Relaxed structures from a DFT study of interstitial O at the (112)[1-10] symmetric tilt grain boundary in θ-CuAl2

They can include metastable forms and reference structures, such as a clean host or a free molecule. Learned potentials proposed many of the starting structures, and made any amorphous part.

A bicrystal and its third vector (Al92Cu46O), relaxed in r2SCAN:
139
Lattice="8.4873 4.8752 -0.0044 0 9.7504 -0.0125 0.0051 -0.0309 24.208" pbc="T T T"
Cu 2.206 10.483 0.031
Al 5.26 6.202 0.239
Cu 5.395 8.644 0.223
Al 5.377 11.338 0.305
Al 1.02 3.469 0.859
Al 1.047 8.429 1.075
Cu 7.336 7.236 1.547
Cu 3.238 7.177 1.648
Cu 7.444 12.086 1.564
Cu 3.237 2.303 1.653
Al 6.687 4.671 1.799
Al 3.842 9.611 1.84
Al 6.849 9.647 1.832
Al 3.943 4.641 1.857
Al 1.089 1.113 2.415
Al 1.134 5.868 2.403
Al 5.324 7.289 3.09
Al 5.346 12.123 3.079
Cu 7.456 6.043 3.744
Al 2.422 3.533 3.832
Cu 3.232 6.001 3.823
Al 2.444 8.404 3.838
Al 8.253 8.43 3.791
Cu 3.222 10.892 3.839
Cu 7.488 10.925 3.795
Al 8.26 13.326 3.773
Al 5.352 4.735 4.458
Al 5.347 9.611 4.471
Al 1.1 1.22 5.234
Al 1.114 6.092 5.23
Cu 7.473 4.842 5.838
Al 3.996 2.375 5.911
Cu 3.224 4.81 5.913
Al 3.988 7.251 5.918
Al 6.698 7.277 5.859
Cu 3.23 9.687 5.914
Cu 7.467 9.722 5.861
Al 6.698 12.166 5.869
Al 1.104 3.577 6.544
Al 1.107 8.454 6.542
Al 5.355 4.904 7.264
Al 5.341 9.773 7.303
Al 8.266 6.15 7.902
Cu 7.473 8.526 7.927
Al 8.276 11.013 7.919
Cu 3.237 3.633 8.007
Al 2.445 6.06 8.017
Cu 3.202 8.489 8.024
Al 2.457 10.967 7.984
Cu 7.5 13.411 7.951
Al 5.336 7.249 8.62
Al 5.353 12.128 8.617
Al 1.082 3.721 9.345
Al 1.093 8.576 9.373
Al 6.63 4.975 9.787
Al 6.756 9.872 9.837
Al 3.994 9.691 10.028
Cu 3.231 2.373 10.118
Al 3.868 4.799 10.133
Cu 7.405 7.391 10.123
Cu 3.205 7.248 10.16
Cu 7.388 12.255 10.163
Al 1.012 6.135 10.838
O 0.941 9.664 10.834
Al 1.163 1.635 11.172
Al 5.384 6.671 11.413
Al 5.299 11.596 11.403
Al 8.362 8.77 11.916
Cu 5.864 9.131 11.972
Al 8.479 13.519 11.975
Cu 6.09 4.238 12.055
Cu 3.102 5.941 12.33
Al 3.166 3.27 12.398
Al 3.26 8.376 12.364
Al 7.409 11.039 13.171
Al 7.37 6.114 13.347
Cu 1.033 2.452 13.603
Cu 1.134 7.353 13.664
Cu 5.239 7.414 13.76
Cu 5.252 12.305 13.757
Al 1.597 4.911 13.9
Al 4.575 4.984 14.032
Al 1.817 9.872 13.994
Al 4.562 9.951 13.994
Al 7.36 8.647 14.566
Al 7.392 13.434 14.584
Al 3.14 2.448 15.178
Al 3.162 7.274 15.221
Al 0.239 1.23 15.932
Cu 1.017 3.622 15.896
Al 0.256 6.117 15.916
Cu 1.036 8.508 15.907
Cu 5.265 3.663 15.98
Al 6.04 6.168 15.979
Cu 5.254 8.568 15.958
Al 6.079 11.034 15.966
Al 3.136 4.949 16.595
Al 3.138 9.841 16.603
Al 7.383 8.466 17.364
Al 7.392 13.328 17.387
Al 1.791 2.396 17.997
Cu 1.025 4.834 17.989
Cu 5.263 4.871 18.044
Al 1.785 7.275 18.008
Al 4.493 7.316 18.045
Cu 1.021 9.713 17.998
Al 4.492 12.184 18.045
Cu 5.267 9.752 18.051
Al 7.394 6.117 18.664
Al 7.396 10.978 18.67
Al 3.142 4.773 19.433
Al 3.14 9.654 19.43
Cu 1.015 1.164 20.091
Al 0.215 3.542 20.058
Al 6.05 3.607 20.124
Cu 1.016 6.033 20.081
Cu 5.27 6.073 20.129
Al 0.228 8.423 20.075
Al 6.045 8.49 20.139
Cu 5.269 10.938 20.143
Al 3.139 2.427 20.764
Al 3.144 7.308 20.758
Al 7.395 5.869 21.453
Al 7.41 10.845 21.474
Al 1.737 4.674 21.983
Al 1.766 9.587 21.997
Al 4.558 4.859 22.161
Al 4.624 9.768 22.247
Cu 1.091 7.179 22.304
Cu 5.295 7.287 22.266
Cu 5.293 12.193 22.259
Cu 1.084 2.274 22.363
Al 7.451 8.417 22.895
Al 7.371 13.168 23.158
Al 3.253 2.974 23.531
Al 3.151 7.909 23.536
Al 0.007 5.796 24.015
Al 8.27 5.782 23.988
Cu 2.527 5.444 24.131
